Relaxed structures from a DFT study of vanadium on W's site beside C on S's site in free-standing monolayer 2H-WS2

They can include metastable forms and reference structures, such as a clean host or a free molecule. Learned potentials proposed many of the starting structures, and made any amorphous part.

A slab (CS71VW35, charge +2, net moment 1 μB), relaxed in r2SCAN+rVV10:
108
Lattice="19.0199 0 0 -9.5099 16.4717 0 0 0 19" pbc="T T F"
S 3.204 1.83 7.919
S 15.815 1.83 7.919
S -1.623 4.637 7.881
S 1.622 4.637 7.88
S -0.001 7.341 7.947
S -7.902 15.527 7.936
S 7.901 15.526 7.936
S 0 1.798 7.965
S 6.359 1.836 7.975
S 9.509 1.829 7.982
S 12.66 1.836 7.975
S 4.78 4.584 7.967
S 7.932 4.576 7.986
S 11.088 4.576 7.986
S 14.239 4.584 7.967
S -3.187 7.342 7.962
S 3.186 7.342 7.962
S 6.35 7.325 7.979
S 9.51 7.315 7.984
S 12.669 7.325 7.979
S -4.755 10.064 7.973
S -1.588 10.076 7.967
S 1.587 10.075 7.966
S 4.754 10.064 7.973
S 7.922 10.056 7.979
S 11.098 10.056 7.979
S -6.328 12.79 7.967
S -3.16 12.807 7.974
S -0.001 12.812 7.974
S 3.159 12.807 7.973
S 6.327 12.79 7.967
S 9.51 12.79 7.959
S -4.724 15.54 7.958
S 4.723 15.54 7.958
S -1.58 15.558 7.98
S 1.578 15.558 7.98
W 1.641 2.835 9.426
W 17.378 2.834 9.426
V 9.509 16.341 9.43
W 6.341 0.008 9.537
W 9.509 0.002 9.548
W 12.677 0.008 9.537
W 4.752 2.739 9.524
W 14.267 2.738 9.524
W 0 5.473 9.472
W 3.181 5.499 9.511
W 6.345 5.498 9.543
W 12.674 5.498 9.543
W 15.839 5.499 9.511
W -1.588 8.242 9.521
W 1.587 8.242 9.521
W 4.759 8.24 9.54
W 7.93 8.233 9.549
W 11.089 8.233 9.549
W 14.26 8.24 9.54
W -6.335 10.973 9.54
W -3.172 10.979 9.538
W 0 10.98 9.535
W 3.171 10.979 9.538
W 6.334 10.973 9.54
W 9.51 10.977 9.537
W -7.92 13.719 9.513
W -4.752 13.719 9.531
W -1.58 13.725 9.542
W 1.579 13.724 9.542
W 4.751 13.719 9.531
W 7.919 13.719 9.513
W -6.319 16.455 9.497
W 6.318 16.455 9.497
W 7.933 2.744 9.55
W 11.086 2.744 9.55
W 9.51 5.492 9.554
C 0 1.732 9.971
S 3.108 1.832 11.046
S 15.911 1.832 11.046
S -7.957 15.593 11.018
S 7.956 15.593 11.017
S 6.331 1.835 11.104
S 9.509 1.826 11.12
S 12.688 1.834 11.103
S -1.566 4.559 11.054
S 1.565 4.56 11.054
S 4.749 4.576 11.089
S 7.921 4.576 11.114
S 11.098 4.576 11.114
S 14.27 4.576 11.089
S -3.165 7.32 11.088
S 0 7.292 11.062
S 3.164 7.32 11.088
S 6.34 7.324 11.112
S 9.51 7.32 11.12
S 12.679 7.324 11.112
S -4.752 10.065 11.109
S -1.583 10.06 11.098
S 1.582 10.06 11.097
S 4.751 10.065 11.108
S 7.923 10.068 11.107
S 11.096 10.068 11.107
S -6.344 12.814 11.092
S -3.169 12.81 11.103
S 0 12.805 11.107
S 3.168 12.81 11.102
S 6.343 12.814 11.091
S 9.509 12.816 11.085
S -4.761 15.556 11.088
S -1.59 15.556 11.107
S 1.589 15.556 11.106
S 4.76 15.556 11.087

A slab (CS71VW35, net moment 1 μB), relaxed in r2SCAN+rVV10:
108
Lattice="19.0199 0 0 -9.5099 16.4717 0 0 0 19" pbc="T T F"
S 0.001 1.788 7.942
S 3.232 1.818 7.895
S 15.789 1.818 7.894
S -1.608 4.609 7.902
S 1.609 4.609 7.903
S 0.001 7.335 7.95
S -7.915 15.538 7.942
S -4.727 15.54 7.949
S 4.728 15.54 7.949
S 7.917 15.538 7.942
S 6.366 1.829 7.957
S 9.51 1.831 7.973
S 12.654 1.829 7.956
S 4.774 4.583 7.959
S 7.932 4.581 7.975
S 11.088 4.581 7.974
S 14.246 4.583 7.958
S -3.18 7.333 7.96
S 3.181 7.333 7.961
S 6.346 7.328 7.976
S 9.51 7.327 7.981
S 12.674 7.328 7.975
S -4.754 10.065 7.975
S -1.585 10.066 7.969
S 1.586 10.066 7.969
S 4.755 10.065 7.975
S 7.926 10.069 7.978
S 11.095 10.069 7.978
S -6.327 12.799 7.963
S -3.161 12.803 7.969
S 0 12.806 7.971
S 3.161 12.802 7.969
S 6.328 12.798 7.962
S 9.51 12.813 7.963
S -1.576 15.551 7.967
S 1.576 15.55 7.967
W 1.659 2.762 9.425
W 17.362 2.762 9.425
V 9.511 16.403 9.436
W 3.191 0.006 9.484
W 6.349 0 9.523
W 12.672 -0.001 9.522
W 15.83 0.006 9.483
W 4.773 2.74 9.506
W 7.929 2.747 9.535
W 11.092 2.746 9.534
W 14.249 2.739 9.505
W -3.17 5.494 9.507
W 0 5.486 9.487
W 3.171 5.495 9.508
W 6.345 5.495 9.533
W 9.51 5.495 9.541
W 12.676 5.495 9.533
W -4.755 8.236 9.536
W -1.587 8.231 9.524
W 1.588 8.231 9.524
W 4.756 8.237 9.537
W 7.926 8.242 9.543
W 11.095 8.242 9.543
W -6.337 10.982 9.537
W -3.167 10.977 9.536
W 0 10.976 9.534
W 3.168 10.977 9.536
W 6.337 10.982 9.537
W 9.51 10.991 9.536
W -7.909 13.732 9.512
W -4.748 13.72 9.525
W -1.582 13.722 9.534
W 1.583 13.722 9.534
W 4.748 13.72 9.524
W 7.91 13.733 9.512
W 0 16.47 9.534
C 0 1.836 10.075
S -1.567 4.532 11.043
S 1.568 4.533 11.044
S -7.958 15.611 11.006
S 7.959 15.611 11.005
S 3.146 1.828 11.052
S 6.338 1.828 11.089
S 9.511 1.829 11.099
S 12.684 1.828 11.089
S 15.876 1.828 11.051
S 4.75 4.568 11.077
S 7.924 4.576 11.101
S 11.097 4.576 11.1
S 14.271 4.568 11.076
S -3.164 7.308 11.089
S 0 7.297 11.073
S 3.165 7.308 11.09
S 6.339 7.322 11.102
S 9.511 7.325 11.106
S 12.682 7.322 11.102
S -4.752 10.066 11.101
S -1.582 10.055 11.095
S 1.583 10.055 11.095
S 4.753 10.066 11.101
S 7.926 10.077 11.102
S 11.094 10.077 11.102
S -6.338 12.822 11.09
S -3.168 12.81 11.096
S 0 12.806 11.098
S 3.169 12.81 11.096
S 6.338 12.822 11.09
S 9.51 12.84 11.08
S -4.76 15.563 11.072
S -1.586 15.555 11.095
S 1.587 15.555 11.095
S 4.761 15.563 11.072

A slab (CS71VW35, net moment 1 μB), relaxed in r2SCAN+rVV10:
108
Lattice="19.0199 0 0 -9.5099 16.4717 0 0 0 19" pbc="T T F"
S -0.001 1.788 7.939
S 3.23 1.817 7.895
S 15.788 1.818 7.894
S -1.608 4.608 7.904
S 1.608 4.609 7.903
S 0 7.335 7.949
S -7.916 15.538 7.943
S -4.727 15.539 7.949
S 4.728 15.54 7.948
S 7.917 15.538 7.941
S 6.365 1.829 7.957
S 9.51 1.83 7.972
S 12.654 1.829 7.957
S 4.774 4.583 7.958
S 7.932 4.581 7.974
S 11.088 4.581 7.974
S 14.246 4.583 7.958
S -3.181 7.332 7.961
S 3.181 7.333 7.96
S 6.346 7.328 7.975
S 9.51 7.327 7.981
S 12.674 7.328 7.975
S -4.755 10.065 7.975
S -1.585 10.066 7.969
S 1.585 10.066 7.969
S 4.755 10.065 7.974
S 7.926 10.069 7.978
S 11.094 10.069 7.978
S -6.328 12.798 7.963
S -3.161 12.802 7.969
S 0 12.806 7.971
S 3.161 12.802 7.968
S 6.328 12.799 7.962
S 9.51 12.813 7.963
S -1.576 15.55 7.967
S 1.576 15.55 7.967
W 1.656 2.762 9.425
W 17.362 2.76 9.426
V 9.508 16.404 9.436
W 3.19 0.005 9.484
W 6.349 -0.001 9.523
W 12.671 -0.001 9.522
W 15.83 0.006 9.483
W 4.771 2.739 9.505
W 7.928 2.746 9.534
W 11.091 2.746 9.534
W 14.248 2.739 9.505
W -3.17 5.494 9.507
W 0 5.487 9.487
W 3.17 5.494 9.507
W 6.344 5.495 9.532
W 9.51 5.495 9.541
W 12.676 5.495 9.533
W -4.755 8.236 9.537
W -1.587 8.231 9.524
W 1.587 8.231 9.524
W 4.756 8.236 9.536
W 7.925 8.241 9.543
W 11.094 8.241 9.543
W -6.337 10.982 9.538
W -3.167 10.977 9.536
W 0 10.976 9.534
W 3.167 10.977 9.536
W 6.337 10.982 9.537
W 9.51 10.991 9.536
W -7.91 13.733 9.512
W -4.748 13.72 9.525
W -1.582 13.722 9.534
W 1.582 13.722 9.534
W 4.748 13.72 9.524
W 7.91 13.733 9.511
W 0 16.47 9.534
C 0.001 1.836 10.079
S -1.567 4.532 11.043
S 1.568 4.533 11.044
S -7.959 15.611 11.005
S 7.958 15.612 11.005
S 3.144 1.828 11.051
S 6.337 1.828 11.089
S 9.51 1.829 11.099
S 12.683 1.827 11.088
S 15.874 1.828 11.052
S 4.749 4.568 11.076
S 7.923 4.576 11.1
S 11.097 4.576 11.1
S 14.271 4.568 11.076
S -3.165 7.308 11.09
S 0 7.297 11.073
S 3.165 7.308 11.089
S 6.338 7.321 11.101
S 9.51 7.325 11.106
S 12.682 7.321 11.102
S -4.752 10.065 11.101
S -1.583 10.055 11.095
S 1.583 10.055 11.095
S 4.752 10.066 11.101
S 7.926 10.076 11.102
S 11.094 10.076 11.102
S -6.338 12.822 11.09
S -3.168 12.81 11.096
S 0 12.806 11.098
S 3.169 12.81 11.096
S 6.338 12.822 11.089
S 9.51 12.84 11.08
S -4.76 15.562 11.073
S -1.587 15.555 11.095
S 1.587 15.555 11.095
S 4.761 15.563 11.072

A slab (CS71VW35, charge +1), relaxed in r2SCAN+rVV10:
108
Lattice="19.0199 0 0 -9.5099 16.4717 0 0 0 19" pbc="T T F"
S 3.223 1.833 7.915
S 15.818 1.818 7.924
S 1.615 4.59 7.925
S -1.613 4.65 7.877
S -7.912 15.518 7.918
S 0.013 1.781 7.973
S 6.361 1.832 7.98
S 9.511 1.83 7.989
S 12.664 1.832 7.976
S 4.768 4.58 7.984
S 7.926 4.577 7.993
S 11.082 4.576 7.988
S 14.238 4.585 7.963
S -3.187 7.347 7.961
S 0.006 7.34 7.958
S 3.181 7.329 7.979
S 6.342 7.32 7.994
S 9.503 7.318 7.992
S 12.667 7.327 7.98
S -4.758 10.068 7.976
S -1.583 10.075 7.972
S 1.591 10.071 7.981
S 4.755 10.063 7.989
S 7.919 10.058 7.991
S 11.092 10.057 7.984
S -6.332 12.794 7.969
S -3.161 12.808 7.974
S 0.005 12.812 7.982
S 3.17 12.807 7.987
S 6.338 12.798 7.983
S 9.511 12.79 7.968
S -4.738 15.548 7.96
S 4.735 15.539 7.97
S 7.937 15.546 7.974
S -1.575 15.556 7.98
S 1.586 15.555 7.988
W 17.371 2.843 9.425
W 3.159 0.003 9.492
W 6.346 -0.001 9.537
W 12.685 0.007 9.545
W 1.659 2.749 9.454
W 4.762 2.735 9.533
W 14.262 2.745 9.523
W -0.012 5.481 9.488
W 3.162 5.493 9.531
W 12.673 5.497 9.542
W 15.836 5.505 9.506
W -1.587 8.24 9.526
W 1.59 8.235 9.536
W 14.258 8.242 9.54
W -6.339 10.977 9.542
W -3.17 10.98 9.54
W 0.001 10.981 9.543
W 9.51 10.977 9.547
W -4.75 13.722 9.53
W -1.581 13.726 9.543
W 4.76 13.722 9.547
W 7.932 13.726 9.531
W 11.092 13.712 9.519
V -9.411 16.357 9.455
W 6.323 16.451 9.516
W 9.512 0 9.551
W 7.931 2.745 9.555
W 11.093 2.743 9.552
W 6.341 5.489 9.555
W 9.506 5.491 9.558
W 4.754 8.236 9.555
W 7.924 8.234 9.559
W 11.089 8.234 9.552
W 3.172 10.98 9.552
W 6.336 10.976 9.554
W 1.587 13.724 9.55
C -0.095 1.743 10.012
S -7.951 15.591 11.048
S 7.982 15.601 11.026
S 3.134 1.815 11.069
S 6.338 1.823 11.106
S 9.513 1.827 11.119
S 12.694 1.837 11.108
S 15.905 1.836 11.054
S 1.553 4.527 11.053
S -1.578 4.566 11.06
S 4.743 4.567 11.101
S 7.923 4.573 11.122
S 11.098 4.575 11.114
S 14.269 4.58 11.086
S -3.168 7.319 11.09
S -0.004 7.297 11.075
S 3.161 7.313 11.107
S 6.336 7.318 11.121
S 9.509 7.32 11.123
S 12.68 7.323 11.11
S -4.754 10.067 11.107
S -1.585 10.06 11.101
S 1.581 10.059 11.107
S 4.752 10.065 11.121
S 7.924 10.068 11.117
S 11.097 10.067 11.112
S -6.339 12.818 11.093
S -3.171 12.812 11.102
S -0.001 12.808 11.111
S 3.173 12.811 11.114
S 6.352 12.817 11.109
S 9.519 12.814 11.099
S -4.776 15.563 11.079
S -1.588 15.554 11.108
S 1.592 15.558 11.111
S 4.763 15.558 11.104

A slab (CS71VW35, charge +1, net moment 2 μB), relaxed in r2SCAN+rVV10:
108
Lattice="19.0199 0 0 -9.5099 16.4717 0 0 0 19" pbc="T T F"
S 3.218 1.823 7.906
S 15.801 1.823 7.907
S -1.616 4.628 7.888
S 1.615 4.629 7.886
S 0 7.341 7.948
S -7.906 15.529 7.938
S 7.904 15.529 7.938
S 0 1.794 7.953
S 6.363 1.832 7.965
S 9.51 1.831 7.979
S 12.656 1.832 7.965
S 4.777 4.584 7.962
S 7.932 4.579 7.981
S 11.087 4.579 7.981
S 14.242 4.583 7.962
S -3.185 7.339 7.961
S 3.184 7.34 7.96
S 6.348 7.326 7.978
S 9.51 7.321 7.984
S 12.671 7.326 7.978
S -4.755 10.065 7.975
S -1.587 10.072 7.969
S 1.586 10.072 7.969
S 4.754 10.065 7.975
S 7.924 10.062 7.979
S 11.096 10.061 7.98
S -6.328 12.793 7.967
S -3.161 12.805 7.972
S -0.001 12.81 7.975
S 3.16 12.805 7.972
S 6.327 12.793 7.966
S 9.51 12.799 7.96
S -4.723 15.539 7.953
S 4.722 15.539 7.953
S -1.577 15.554 7.976
S 1.576 15.554 7.975
W 1.652 2.806 9.42
W 17.368 2.804 9.421
V 9.509 16.371 9.43
W 6.345 0.005 9.531
W 9.509 0.001 9.543
W 12.673 0.004 9.53
W 4.764 2.739 9.513
W 7.929 2.745 9.543
W 11.09 2.745 9.543
W 14.256 2.739 9.513
W -3.174 5.499 9.508
W 0 5.481 9.477
W 3.174 5.5 9.507
W 6.344 5.496 9.538
W 9.51 5.493 9.549
W 12.675 5.496 9.539
W -1.589 8.237 9.523
W 1.588 8.237 9.522
W 4.758 8.238 9.539
W 7.927 8.237 9.547
W 11.092 8.237 9.547
W 14.262 8.238 9.54
W -6.337 10.976 9.54
W -3.17 10.979 9.539
W 0 10.979 9.536
W 3.169 10.978 9.538
W 6.336 10.976 9.54
W 9.51 10.984 9.538
W -7.919 13.723 9.513
W -4.749 13.72 9.529
W -1.582 13.724 9.54
W 1.581 13.723 9.54
W 4.748 13.72 9.529
W 7.917 13.722 9.512
W -6.318 16.46 9.49
W 6.317 16.459 9.49
C 0.001 1.785 10.013
S 3.124 1.831 11.045
S 15.895 1.831 11.045
S -1.566 4.547 11.046
S 1.567 4.548 11.046
S -7.957 15.602 11.011
S 7.954 15.6 11.011
S 6.333 1.832 11.098
S 9.51 1.829 11.11
S 12.686 1.831 11.097
S 4.747 4.572 11.081
S 7.922 4.576 11.108
S 11.097 4.576 11.108
S 14.272 4.571 11.082
S -3.165 7.314 11.09
S 0 7.295 11.067
S 3.164 7.314 11.089
S 6.338 7.322 11.107
S 9.509 7.322 11.114
S 12.681 7.322 11.108
S -4.753 10.065 11.106
S -1.583 10.057 11.097
S 1.582 10.057 11.097
S 4.752 10.065 11.106
S 7.924 10.071 11.106
S 11.095 10.071 11.106
S -6.342 12.817 11.091
S -3.169 12.81 11.101
S -0.001 12.806 11.104
S 3.168 12.81 11.101
S 6.341 12.817 11.091
S 9.509 12.826 11.085
S -4.76 15.56 11.081
S -1.589 15.557 11.102
S 1.587 15.556 11.102
S 4.758 15.559 11.081

A slab (CS71VW35, charge +1, net moment 2 μB), relaxed in HSE06:
108
Lattice="18.9535 0 0 -9.4768 16.4142 0 0 0 19" pbc="T T F"
S 3.21 1.816 7.916
S 15.743 1.816 7.916
S -1.616 4.619 7.888
S 1.616 4.619 7.887
S -7.868 15.47 7.945
S 7.868 15.47 7.945
S 0 1.789 7.973
S 6.342 1.825 7.974
S 9.477 1.824 7.99
S 12.611 1.825 7.974
S 4.763 4.568 7.97
S 7.905 4.562 7.99
S 11.048 4.562 7.99
S 14.191 4.568 7.97
S -3.175 7.316 7.966
S 0 7.317 7.953
S 3.175 7.316 7.966
S 6.327 7.3 7.986
S 9.477 7.295 7.993
S 12.627 7.3 7.986
S -4.738 10.03 7.983
S -1.581 10.037 7.976
S 1.581 10.037 7.976
S 4.738 10.03 7.983
S 7.897 10.025 7.987
S 11.057 10.025 7.987
S -6.303 12.746 7.974
S 6.303 12.746 7.974
S -3.149 12.759 7.981
S 0 12.766 7.984
S 3.148 12.759 7.981
S 9.477 12.753 7.965
S -4.702 15.484 7.962
S -1.57 15.5 7.986
S 1.57 15.5 7.985
S 4.702 15.484 7.962
W 1.647 2.807 9.417
W 17.306 2.807 9.417
V 9.478 16.305 9.432
W 6.325 0.004 9.536
W 9.477 0.001 9.549
W 12.628 0.004 9.536
W 4.75 2.73 9.518
W 7.901 2.736 9.549
W 11.053 2.736 9.549
W 14.203 2.73 9.518
W -3.165 5.482 9.509
W 0 5.461 9.475
W 3.165 5.483 9.509
W 6.323 5.476 9.543
W 12.631 5.476 9.543
W -1.583 8.207 9.524
W 1.583 8.207 9.524
W 4.742 8.209 9.542
W 14.211 8.209 9.542
W -6.314 10.937 9.543
W -3.157 10.94 9.542
W 0 10.94 9.54
W 3.158 10.94 9.542
W 6.314 10.937 9.543
W 9.477 10.945 9.54
W -7.889 13.671 9.515
W -4.731 13.672 9.533
W -1.577 13.675 9.545
W 1.577 13.675 9.545
W 4.73 13.672 9.533
W 7.89 13.671 9.515
W -6.293 16.397 9.494
W 6.293 16.397 9.494
W 9.477 5.473 9.553
W 7.899 8.208 9.551
W 11.054 8.208 9.551
C 0 1.768 9.992
S 3.111 1.827 11.041
S 15.842 1.827 11.041
S -1.561 4.534 11.043
S 1.562 4.534 11.043
S -7.924 15.539 11.01
S 7.923 15.538 11.01
S 6.31 1.825 11.099
S 9.477 1.823 11.111
S 12.643 1.825 11.099
S 4.731 4.557 11.081
S 7.895 4.561 11.109
S 11.059 4.561 11.109
S 14.223 4.557 11.081
S -3.154 7.289 11.088
S 0 7.268 11.061
S 3.154 7.289 11.088
S 6.317 7.296 11.107
S 9.477 7.297 11.113
S 12.637 7.296 11.107
S -4.736 10.029 11.105
S -1.577 10.02 11.096
S 1.577 10.02 11.095
S 4.736 10.029 11.104
S 7.898 10.036 11.105
S 11.056 10.036 11.105
S -6.319 12.77 11.09
S -3.158 12.763 11.101
S 0 12.761 11.104
S 3.158 12.763 11.101
S 6.319 12.77 11.09
S 9.477 12.781 11.084
S -4.74 15.504 11.082
S -1.582 15.501 11.103
S 1.582 15.501 11.103
S 4.74 15.504 11.082

A slab (CS71VW35, charge +1), relaxed in HSE06:
108
Lattice="18.9535 0 0 -9.4768 16.4142 0 0 0 19" pbc="T T F"
S 3.21 1.83 7.924
S 15.765 1.813 7.934
S -1.61 4.643 7.878
S 1.612 4.572 7.932
S -7.885 15.458 7.919
S 0.013 1.768 7.994
S 6.338 1.826 7.988
S 9.477 1.824 7.999
S 12.621 1.825 7.985
S 4.751 4.564 7.993
S 7.897 4.56 8.002
S 11.042 4.559 7.997
S 14.187 4.571 7.97
S -3.177 7.326 7.966
S 0.008 7.314 7.965
S 3.171 7.303 7.986
S 6.319 7.293 8.003
S 9.469 7.292 8.001
S 12.622 7.302 7.987
S -4.74 10.035 7.983
S -1.576 10.041 7.979
S 1.587 10.037 7.99
S 4.74 10.028 7.999
S 7.891 10.021 7.999
S 11.053 10.021 7.991
S -6.308 12.748 7.974
S 9.48 12.742 7.974
S -3.149 12.765 7.981
S 0.008 12.769 7.991
S 3.162 12.763 7.997
S 6.318 12.753 7.992
S -4.721 15.495 7.967
S -1.569 15.502 7.989
S 1.582 15.503 7.998
S 4.721 15.486 7.979
S 7.912 15.492 7.985
W -1.642 2.848 9.426
W 3.143 0 9.494
W 6.323 0 9.541
W 1.65 2.739 9.456
W 4.745 2.725 9.538
W 14.211 2.74 9.527
W -0.014 5.458 9.488
W 3.151 5.473 9.536
W 12.628 5.478 9.545
W 15.779 5.49 9.507
W -1.581 8.212 9.527
W 1.585 8.206 9.539
W 14.208 8.214 9.541
W -6.317 10.938 9.544
W -3.158 10.943 9.542
W 0.002 10.943 9.546
W 9.477 10.937 9.549
W -4.735 13.675 9.532
W -1.575 13.678 9.547
W 7.911 13.672 9.534
W 11.055 13.661 9.52
V -9.362 16.285 9.457
W 6.303 16.392 9.521
W 9.479 0 9.556
W 12.644 0.007 9.55
W 7.901 2.735 9.56
W 11.055 2.734 9.556
W 6.318 5.47 9.56
W 9.472 5.471 9.562
W 4.738 8.206 9.56
W 7.896 8.204 9.563
W 11.051 8.205 9.555
W 3.163 10.941 9.556
W 6.316 10.938 9.558
W 1.584 13.677 9.555
W 4.745 13.677 9.552
C -0.116 1.708 9.991
S -7.922 15.53 11.049
S 7.961 15.543 11.023
S 3.12 1.808 11.068
S 6.314 1.815 11.108
S 9.48 1.821 11.119
S 12.651 1.832 11.108
S 15.851 1.833 11.052
S 1.547 4.509 11.053
S -1.575 4.558 11.059
S 4.725 4.55 11.102
S 7.894 4.557 11.122
S 11.059 4.56 11.114
S 14.22 4.567 11.085
S -3.158 7.297 11.087
S -0.004 7.27 11.071
S 3.149 7.287 11.107
S 6.314 7.292 11.122
S 9.476 7.295 11.121
S 12.636 7.298 11.108
S -4.736 10.033 11.104
S -1.579 10.025 11.098
S 1.576 10.024 11.106
S 4.737 10.03 11.12
S 7.898 10.031 11.117
S 11.059 10.031 11.11
S -6.316 12.771 11.091
S -3.161 12.768 11.099
S 0 12.764 11.109
S 3.165 12.767 11.114
S 6.334 12.773 11.108
S 9.489 12.766 11.099
S -4.761 15.51 11.076
S -1.583 15.5 11.108
S 1.588 15.505 11.112
S 4.751 15.505 11.106

A slab (CS71VW35, charge +1), relaxed in HSE06:
108
Lattice="18.9535 0 0 -9.4768 16.4142 0 0 0 19" pbc="T T F"
S 3.211 1.814 7.917
S 15.738 1.815 7.916
S -1.615 4.61 7.896
S 1.615 4.62 7.886
S 7.869 15.47 7.949
S -0.003 1.782 7.979
S 6.342 1.825 7.975
S 9.477 1.824 7.99
S 12.61 1.825 7.976
S 4.764 4.568 7.969
S 7.907 4.562 7.99
S 11.049 4.562 7.991
S 14.192 4.567 7.973
S -3.174 7.313 7.969
S -0.001 7.315 7.954
S 3.176 7.316 7.966
S 6.328 7.301 7.986
S 9.478 7.296 7.993
S 12.628 7.3 7.988
S -4.737 10.029 7.985
S -1.581 10.036 7.978
S 1.58 10.037 7.976
S 4.738 10.03 7.982
S 7.898 10.027 7.988
S 11.058 10.027 7.989
S -6.303 12.746 7.978
S 6.302 12.747 7.976
S -3.149 12.76 7.983
S -0.001 12.766 7.984
S 3.148 12.76 7.981
S 9.476 12.758 7.971
S -7.872 15.473 7.958
S -4.704 15.484 7.966
S -1.571 15.5 7.987
S 1.569 15.5 7.985
S 4.703 15.486 7.964
W 1.651 2.809 9.418
W 17.301 2.793 9.424
W 6.325 0.005 9.538
W 9.476 0.001 9.549
W 12.627 0.003 9.537
W 4.751 2.732 9.519
W 7.901 2.736 9.549
W 11.051 2.737 9.55
W 14.202 2.73 9.521
W -3.164 5.481 9.513
W 0.003 5.46 9.477
W 3.167 5.483 9.508
W 6.324 5.477 9.542
W 12.631 5.476 9.545
W -4.741 8.208 9.545
W -1.583 8.206 9.526
W 1.583 8.207 9.524
W 4.743 8.21 9.542
W -6.313 10.936 9.546
W -3.157 10.939 9.544
W 0 10.94 9.54
W 3.157 10.94 9.542
W 6.314 10.936 9.544
W 9.477 10.947 9.543
W -7.886 13.673 9.522
W -4.73 13.672 9.537
W -1.577 13.675 9.546
W 1.576 13.675 9.545
W 4.729 13.672 9.534
W 7.885 13.671 9.519
V 9.463 16.306 9.45
W -6.292 16.4 9.5
W 6.294 16.403 9.496
W 9.478 5.474 9.554
W 7.9 8.209 9.551
W 11.054 8.209 9.552
C 0.016 1.763 9.982
S 3.114 1.83 11.045
S 15.835 1.825 11.047
S -1.56 4.53 11.044
S 1.565 4.536 11.046
S -7.921 15.537 11.016
S 7.917 15.536 11.02
S 6.311 1.827 11.1
S 9.476 1.823 11.111
S 12.64 1.824 11.1
S 4.732 4.559 11.081
S 7.895 4.561 11.109
S 11.058 4.561 11.11
S 14.223 4.556 11.084
S -3.153 7.288 11.09
S 0.001 7.267 11.063
S 3.155 7.289 11.087
S 6.317 7.297 11.106
S 9.477 7.298 11.114
S 12.637 7.296 11.108
S -4.734 10.028 11.107
S -1.576 10.02 11.097
S 1.577 10.02 11.095
S 4.735 10.029 11.104
S 7.898 10.036 11.105
S 11.056 10.036 11.107
S -6.316 12.768 11.094
S -3.156 12.763 11.104
S 0 12.76 11.104
S 3.156 12.763 11.101
S 6.314 12.768 11.091
S 9.475 12.782 11.087
S -4.738 15.504 11.086
S -1.582 15.502 11.104
S 1.581 15.501 11.104
S 4.74 15.504 11.082

A slab (CS71VW35, net moment 1 μB), relaxed in HSE06:
108
Lattice="18.9535 0 0 -9.4768 16.4142 0 0 0 19" pbc="T T F"
S 3.228 1.81 7.897
S 15.724 1.811 7.896
S -1.609 4.595 7.903
S 1.608 4.598 7.9
S -7.881 15.48 7.948
S 7.882 15.48 7.945
S -0.001 1.778 7.965
S 6.347 1.823 7.963
S 9.477 1.824 7.98
S 12.606 1.823 7.963
S 4.762 4.568 7.963
S 7.906 4.566 7.981
S 11.048 4.566 7.982
S 14.192 4.569 7.964
S -3.171 7.308 7.965
S 0 7.308 7.954
S 3.171 7.309 7.964
S 6.325 7.304 7.981
S 9.477 7.302 7.988
S 12.629 7.304 7.982
S -4.738 10.03 7.981
S -1.58 10.031 7.975
S 1.58 10.031 7.975
S 4.738 10.031 7.981
S 7.898 10.034 7.984
S 11.056 10.034 7.984
S -6.303 12.753 7.969
S -3.149 12.757 7.976
S 0 12.761 7.979
S 3.149 12.758 7.975
S 6.303 12.753 7.968
S 9.477 12.77 7.969
S -4.707 15.485 7.957
S -1.569 15.496 7.975
S 1.569 15.496 7.975
S 4.708 15.486 7.956
W 1.661 2.76 9.418
W 17.291 2.755 9.42
V 9.474 16.337 9.436
W 3.181 0.006 9.484
W 6.329 0 9.525
W 12.625 0 9.525
W 15.773 0.008 9.483
W 4.759 2.731 9.506
W 7.902 2.737 9.537
W 11.051 2.737 9.538
W 14.194 2.731 9.507
W -3.161 5.476 9.507
W 0.001 5.462 9.483
W 3.162 5.476 9.506
W 6.324 5.477 9.534
W 9.477 5.476 9.544
W 12.63 5.477 9.535
W -4.739 8.208 9.539
W -1.581 8.201 9.524
W 1.582 8.201 9.524
W 4.74 8.208 9.538
W 7.898 8.214 9.545
W 11.055 8.214 9.545
W -6.315 10.943 9.539
W -3.156 10.939 9.538
W 0 10.937 9.536
W 3.156 10.939 9.538
W 6.315 10.944 9.539
W 9.477 10.954 9.537
W -7.88 13.685 9.512
W -4.73 13.672 9.527
W -1.577 13.674 9.537
W 1.577 13.674 9.537
W 4.73 13.672 9.527
W 7.88 13.685 9.512
W 0 16.412 9.538
C 0.003 1.827 10.04
S 3.136 1.826 11.047
S 15.816 1.825 11.048
S -1.564 4.514 11.037
S 1.565 4.517 11.037
S -7.927 15.553 11.001
S 7.927 15.553 11.002
S 6.316 1.822 11.087
S 9.477 1.823 11.098
S 12.637 1.822 11.087
S 4.734 4.553 11.072
S 7.896 4.561 11.098
S 11.058 4.561 11.099
S 14.22 4.553 11.073
S -3.153 7.282 11.086
S 0 7.266 11.065
S 3.154 7.282 11.085
S 6.317 7.297 11.099
S 9.477 7.301 11.104
S 12.637 7.297 11.1
S -4.735 10.03 11.099
S -1.577 10.018 11.092
S 1.577 10.018 11.092
S 4.736 10.03 11.098
S 7.899 10.043 11.099
S 11.055 10.043 11.1
S -6.315 12.776 11.087
S -3.157 12.765 11.095
S 0 12.76 11.096
S 3.157 12.765 11.094
S 6.316 12.777 11.087
S 9.476 12.798 11.076
S -4.743 15.51 11.069
S -1.581 15.501 11.094
S 1.581 15.501 11.094
S 4.744 15.51 11.068
